Relaxed crystal structures

ZrSe (P-6m2), relaxed in PBEsol:
{"group": "P-6m2", "cell": {"a": 3.529, "c": 3.6}, "sites": [["Zr", "1a", 0, 0, 0], ["Se", "1d", "1/3", "2/3", 0.5]]}

Zr2As3Se (P4mm), relaxed in r2SCAN:
{"group": "P4mm", "cell": {"a": 3.804, "c": 8.093}, "sites": [["Zr", "1a", 0, 0, 0], ["Zr", "1b", 0.5, 0.5, 0.4695], ["As", "1a", 0, 0, 0.3575], ["As", "2c", 0.5, 0, 0.7363], ["Se", "1b", 0.5, 0.5, 0.1137]]}

Zr2As3Se (P-4m2), no spin, relaxed in r2SCAN:
{"group": "P-4m2", "cell": {"a": 3.831, "c": 8.051}, "sites": [["Zr", "2g", 0, 0.5, 0.2699], ["Se", "1a", 0, 0, 0], ["As", "1b", 0.5, 0.5, 0], ["As", "2g", 0, 0.5, 0.6219]]}

ZrAsSe (P4/nmm), relaxed in r2SCAN:
{"group": "P4/nmm", "origin": 2, "cell": {"a": 3.85, "c": 8.039}, "sites": [["Zr", "2c", 0.25, 0.25, 0.2567], ["As", "2a", 0.75, 0.25, 0], ["Se", "2c", 0.25, 0.25, 0.6249]]}

Zr2Se (Pnnm), relaxed in r2SCAN:
{"group": "Pnnm", "cell": {"a": 12.695, "b": 15.857, "c": 3.624}, "sites": [["Zr", "4g", 0.0322, 0.1105, 0], ["Zr", "4g", 0.0843, 0.5805, 0], ["Zr", "4g", 0.3002, 0.7038, 0], ["Zr", "4g", 0.3509, 0.4767, 0], ["Zr", "4g", 0.378, 0.9236, 0], ["Zr", "4g", 0.4213, 0.247, 0], ["Se", "4g", 0.078, 0.293, 0], ["Se", "4g", 0.1833, 0.8491, 0], ["Se", "4g", 0.2534, 0.0801, 0]]}
